Relaxed structures: Nb4MoS10

One point defect at a time was put into Nb4MoS10: S vacancy (site 5 of 10); Nb vacancy (site 4 of 4). The perfect cell has 45 atoms. Its lattice was held, and the atoms relaxed.

Nb4MoS10 (R3m), relaxed in r2SCAN+D3(BJ):
{"group": "R3m", "cell": {"a": 3.302, "c": 90.697}, "sites": [["Mo", "3a", 0, 0, 0.4019], ["Nb", "3a", 0, 0, 0.0023], ["Nb", "3a", 0, 0, 0.2018], ["Nb", "3a", 0, 0, 0.6021], ["Nb", "3a", 0, 0, 0.8015], ["S", "3a", 0, 0, 0.052], ["S", "3a", 0, 0, 0.0853], ["S", "3a", 0, 0, 0.2516], ["S", "3a", 0, 0, 0.286], ["S", "3a", 0, 0, 0.4509], ["S", "3a", 0, 0, 0.4854], ["S", "3a", 0, 0, 0.6518], ["S", "3a", 0, 0, 0.6863], ["S", "3a", 0, 0, 0.8512], ["S", "3a", 0, 0, 0.8857]]}

Nb4MoS10 (R3m), relaxed in rVV10:
{"group": "R3m", "cell": {"a": 3.344, "c": 91.228}, "sites": [["Mo", "3a", 0, 0, 0.5981], ["Nb", "3a", 0, 0, 0.1985], ["Nb", "3a", 0, 0, 0.3979], ["Nb", "3a", 0, 0, 0.7982], ["Nb", "3a", 0, 0, 0.9976], ["S", "3a", 0, 0, 0.1141], ["S", "3a", 0, 0, 0.1489], ["S", "3a", 0, 0, 0.3135], ["S", "3a", 0, 0, 0.3483], ["S", "3a", 0, 0, 0.5145], ["S", "3a", 0, 0, 0.5492], ["S", "3a", 0, 0, 0.7138], ["S", "3a", 0, 0, 0.7485], ["S", "3a", 0, 0, 0.9146], ["S", "3a", 0, 0, 0.9482]]}

Nb4MoS10 (R3m), relaxed in r2SCAN+D3(BJ)-ATM:
{"group": "R3m", "cell": {"a": 3.307, "c": 91.603}, "sites": [["Mo", "3a", 0, 0, 0.4019], ["Nb", "3a", 0, 0, 0.0023], ["Nb", "3a", 0, 0, 0.2018], ["Nb", "3a", 0, 0, 0.6021], ["Nb", "3a", 0, 0, 0.8015], ["S", "3a", 0, 0, 0.0521], ["S", "3a", 0, 0, 0.0851], ["S", "3a", 0, 0, 0.2517], ["S", "3a", 0, 0, 0.2858], ["S", "3a", 0, 0, 0.4511], ["S", "3a", 0, 0, 0.4852], ["S", "3a", 0, 0, 0.652], ["S", "3a", 0, 0, 0.6861], ["S", "3a", 0, 0, 0.8514], ["S", "3a", 0, 0, 0.8855]]}

A neutral S vacancy (site 5 of 10) in Nb4MoS10 (R3m), 45-atom cell, relaxed in r2SCAN+D3(BJ):
44
Lattice="0 5.7188 0 4.9526 2.8594 0 -1.6509 -0.9531 -30.2322" pbc="T T T"
Nb -0.001 1.906 -30.027
Nb 3.301 1.906 -30.027
Nb 1.65 4.765 -30.027
S -0.001 0 -28.461
S 1.65 2.859 -28.461
S 3.301 5.718 -28.461
S 0.002 1.907 -25.522
S 1.649 4.767 -25.522
S 3.302 7.623 -25.522
Mo 1.651 0.953 -24.008
Mo 0 3.813 -24.008
Mo 3.302 3.813 -24.016
S -0.004 1.904 -22.499
S 3.302 1.912 -22.499
S 1.656 4.763 -22.499
S 1.652 0.954 -19.657
S 0.001 3.813 -19.657
S 3.302 3.813 -19.048
Nb 1.464 2.752 -18.035
Nb 0.189 5.611 -18.034
Nb 3.303 5.936 -18.034
S 1.652 0.954 -16.411
S 0.001 3.813 -16.411
S -0.005 0.003 -13.501
S 1.656 2.862 -13.501
S 3.302 5.713 -13.501
Nb 0.004 1.908 -11.938
Nb 1.647 4.768 -11.938
Nb 3.302 7.621 -11.938
S -0.001 0.001 -10.378
S 1.652 2.86 -10.378
S 3.302 5.717 -10.378
S -0.001 1.906 -7.426
S 3.301 1.906 -7.426
S 1.65 4.765 -7.426
Nb 1.65 0.953 -5.866
Nb -0.001 3.812 -5.866
Nb 3.301 3.812 -5.866
S -0.001 1.906 -4.302
S 3.301 1.906 -4.302
S 1.65 4.765 -4.302
S 1.65 0.953 -1.353
S -0.001 3.812 -1.353
S 3.301 3.812 -1.353

A neutral S vacancy (site 5 of 10) in Nb4MoS10 (R3m), 45-atom cell, relaxed in rVV10:
44
Lattice="0 5.7921 0 5.0161 2.896 0 -1.672 -0.9653 -30.4093" pbc="T T T"
Nb -0.001 1.93 -30.201
Nb 3.343 1.93 -30.201
Nb 1.671 4.826 -30.201
S -0.001 0 -28.612
S 1.672 2.896 -28.612
S 3.343 5.792 -28.612
S 0.002 1.932 -25.69
S 1.67 4.828 -25.69
S 3.344 7.721 -25.69
Mo 1.672 0.965 -24.154
Mo 0 3.862 -24.154
Mo 3.344 3.862 -24.162
S -0.005 1.928 -22.621
S 3.344 1.937 -22.621
S 1.677 4.824 -22.621
S 1.673 0.966 -19.788
S 0.001 3.862 -19.788
S 3.345 3.862 -19.126
Nb 1.472 2.781 -18.137
Nb 0.202 5.677 -18.137
Nb 3.345 6.025 -18.137
S 1.673 0.966 -16.488
S 0.001 3.862 -16.488
S -0.005 0.003 -13.597
S 1.677 2.899 -13.597
S 3.344 5.786 -13.597
Nb 0.003 1.933 -12.013
Nb 1.669 4.829 -12.013
Nb 3.344 7.719 -12.013
S -0.001 0 -10.43
S 1.673 2.896 -10.43
S 3.344 5.791 -10.43
S -0.001 1.93 -7.481
S 3.343 1.93 -7.481
S 1.671 4.826 -7.481
Nb 1.671 0.965 -5.901
Nb -0.001 3.861 -5.901
Nb 3.343 3.861 -5.9
S -0.001 1.93 -4.313
S 3.343 1.93 -4.313
S 1.671 4.826 -4.313
S 1.671 0.965 -1.37
S -0.001 3.861 -1.37
S 3.343 3.861 -1.37

A neutral S vacancy (site 5 of 10) in Nb4MoS10 (R3m), 45-atom cell, relaxed in r2SCAN+D3(BJ)-ATM:
44
Lattice="0 5.7277 0 4.9603 2.8638 0 -1.6534 -0.9546 -30.5345" pbc="T T T"
Nb 0 1.909 -30.329
Nb 3.306 1.909 -30.329
Nb 1.653 4.773 -30.329
S -0.001 0 -28.763
S 1.653 2.864 -28.763
S 3.306 5.727 -28.763
S 0.002 1.91 -25.762
S 1.652 4.774 -25.762
S 3.307 7.635 -25.762
Mo 3.307 3.819 -24.255
Mo 1.654 0.955 -24.248
Mo 0 3.819 -24.248
S -0.004 1.907 -22.738
S 3.307 1.914 -22.738
S 1.658 4.771 -22.738
S 1.654 0.955 -19.844
S 0.001 3.819 -19.844
S 3.308 3.819 -19.216
Nb 1.462 2.753 -18.219
Nb 0.193 5.617 -18.219
Nb 3.308 5.95 -18.219
S 1.654 0.955 -16.594
S 0.001 3.819 -16.594
S -0.004 0.002 -13.618
S 1.657 2.866 -13.617
S 3.307 5.723 -13.618
Nb 0.003 1.911 -12.055
Nb 1.651 4.775 -12.055
Nb 3.307 7.634 -12.055
S -0.001 0.001 -10.495
S 1.654 2.864 -10.495
S 3.307 5.727 -10.495
S -0.001 1.909 -7.485
S 3.306 1.909 -7.485
S 1.653 4.773 -7.485
Nb 1.653 0.954 -5.925
Nb -0.001 3.818 -5.925
Nb 3.306 3.818 -5.925
S -0.001 1.909 -4.361
S 3.306 1.909 -4.361
S 1.653 4.773 -4.361
S 1.653 0.954 -1.352
S -0.001 3.818 -1.352
S 3.306 3.818 -1.352

A neutral Nb vacancy (site 4 of 4) in Nb4MoS10 (R3m), 45-atom cell, relaxed in r2SCAN+D3(BJ):
44
Lattice="0 5.7188 0 4.9526 2.8594 0 -1.6509 -0.9531 -30.2322" pbc="T T T"
Nb -0.013 1.903 -30.035
Nb 3.289 1.903 -30.035
Nb 1.638 4.763 -30.034
S -0.012 -0.002 -28.469
S 1.639 2.857 -28.469
S 3.29 5.717 -28.469
S 0.018 1.943 -25.536
S 3.319 1.943 -25.536
S 1.668 4.803 -25.536
Mo 1.669 0.991 -24.027
Mo 0.018 3.85 -24.028
Mo 3.32 3.85 -24.028
S 0.019 1.944 -22.517
S 3.32 1.944 -22.516
S 1.669 4.804 -22.517
S 1.705 1.036 -19.583
S 0.054 3.895 -19.58
S 3.357 3.894 -19.581
Nb 0.057 0.084 -18.021
Nb 1.706 2.945 -18.021
Nb 3.357 5.8 -18.022
S 1.713 1.04 -16.467
S 0.055 3.898 -16.453
S 3.358 3.896 -16.455
S 0.27 5.851 -13.632
S 1.627 2.838 -13.535
S 3.334 6.192 -12.411
Nb 1.474 4.588 -12.13
Nb 0.081 1.673 -11.711
S 3.138 5.441 -10.473
S -0.13 5.475 -10.428
S 1.451 2.748 -10.297
S -0.062 1.849 -7.43
S 1.598 4.713 -7.435
S 3.244 7.571 -7.429
Nb -0.056 3.759 -5.874
Nb 3.244 3.756 -5.865
Nb 1.594 6.62 -5.87
S -0.055 1.855 -4.308
S 1.593 4.713 -4.31
S 3.247 7.57 -4.306
S 1.637 0.949 -1.359
S -0.014 3.808 -1.359
S 3.288 3.808 -1.359

A neutral Nb vacancy (site 4 of 4) in Nb4MoS10 (R3m), 45-atom cell, relaxed in rVV10:
44
Lattice="0 5.7921 0 5.0161 2.896 0 -1.672 -0.9653 -30.4093" pbc="T T T"
Nb -0.011 1.933 -30.208
Nb 3.333 1.933 -30.208
Nb 1.661 4.829 -30.208
S -0.01 0.003 -28.619
S 1.662 2.899 -28.619
S 3.334 5.795 -28.619
S 0.02 1.968 -25.696
S 3.364 1.968 -25.696
S 1.692 4.865 -25.696
Mo 1.693 1.004 -24.165
Mo 0.021 3.9 -24.165
Mo 3.365 3.9 -24.165
S 0.021 1.97 -22.63
S 3.365 1.969 -22.63
S 1.693 4.865 -22.63
S 1.734 1.035 -19.703
S 0.062 3.932 -19.7
S 3.407 3.93 -19.701
Nb 0.065 0.071 -18.12
Nb 1.735 2.969 -18.12
Nb 3.409 5.861 -18.121
S 1.744 1.038 -16.543
S 0.063 3.933 -16.529
S 3.408 3.932 -16.531
S 0.251 0.15 -13.723
S 1.692 2.873 -13.621
S 3.374 6.213 -12.573
Nb 1.463 4.637 -12.224
Nb 0.049 1.664 -11.747
S 3.14 5.556 -10.562
S -0.181 5.529 -10.468
S 1.45 2.779 -10.351
S -0.06 1.888 -7.487
S 1.625 4.789 -7.497
S 3.29 7.683 -7.487
Nb -0.052 3.823 -5.912
Nb 3.29 3.819 -5.901
Nb 1.618 6.72 -5.907
S -0.051 1.894 -4.322
S 1.617 4.788 -4.325
S 3.293 7.682 -4.321
S 1.66 0.966 -1.377
S -0.012 3.862 -1.377
S 3.332 3.863 -1.377

A neutral Nb vacancy (site 4 of 4) in Nb4MoS10 (R3m), 45-atom cell, relaxed in r2SCAN+D3(BJ)-ATM:
44
Lattice="0 5.7277 0 4.9603 2.8638 0 -1.6534 -0.9546 -30.5345" pbc="T T T"
Nb -0.014 1.908 -30.336
Nb 3.293 1.908 -30.336
Nb 1.64 4.772 -30.336
S -0.013 0 -28.771
S 1.64 2.864 -28.771
S 3.294 5.728 -28.771
S 0.021 1.95 -25.775
S 3.328 1.95 -25.775
S 1.675 4.814 -25.775
Mo 1.675 0.996 -24.266
Mo 0.022 3.86 -24.266
Mo 3.329 3.86 -24.266
S 0.022 1.951 -22.755
S 3.329 1.951 -22.755
S 1.676 4.815 -22.755
S 1.714 1.042 -19.765
S 0.06 3.906 -19.762
S 3.367 3.905 -19.763
Nb 0.062 0.089 -18.203
Nb 1.714 2.954 -18.203
Nb 3.368 5.814 -18.204
S 1.72 1.045 -16.648
S 0.061 3.908 -16.636
S 3.369 3.907 -16.638
S 1.623 2.835 -13.653
S 0.271 5.855 -13.75
S 3.336 6.19 -12.523
Nb 1.474 4.588 -12.253
Nb 0.081 1.669 -11.821
S 3.139 5.436 -10.588
S -0.129 5.477 -10.545
S 1.448 2.749 -10.408
S -0.068 1.848 -7.489
S 1.594 4.716 -7.493
S 3.243 7.578 -7.488
Nb -0.062 3.761 -5.933
Nb 3.243 3.758 -5.925
Nb 1.59 6.626 -5.929
S -0.061 1.853 -4.368
S 1.589 4.716 -4.369
S 3.246 7.578 -4.366
S 1.639 0.953 -1.359
S -0.015 3.817 -1.359
S 3.292 3.817 -1.359
